Relaxed crystal structures

MgSc2Te4 (C2/m), relaxed in r2SCAN+rVV10:
{"group": "C2/m", "cell": {"a": 15.3, "b": 4.126, "c": 7.171, "beta": 117.26}, "sites": [["Sc", "4i", 0.2573, 0, 0.2742], ["Mg", "2a", 0, 0, 0], ["Te", "4i", 0.1197, 0, 0.4522], ["Te", "4i", 0.3687, 0, 0.0311]]}

MgSc2Te4 (C2/m), relaxed in r2SCAN+rVV10:
{"group": "C2/m", "cell": {"a": 13.99, "b": 4.135, "c": 7.151, "beta": 100.68}, "sites": [["Sc", "4i", 0.2492, 0, 0.7439], ["Mg", "2a", 0, 0, 0], ["Te", "4i", 0.1279, 0, 0.3703], ["Te", "4i", 0.3745, 0, 0.1241]]}

CaSc2Te4 (C2/m), relaxed in r2SCAN+rVV10:
{"group": "C2/m", "cell": {"a": 14.622, "b": 4.206, "c": 7.2, "beta": 99.25}, "sites": [["Sc", "4i", 0.2529, 0, 0.7435], ["Ca", "2a", 0, 0, 0], ["Te", "4i", 0.1336, 0, 0.3821], ["Te", "4i", 0.3647, 0, 0.1245]]}
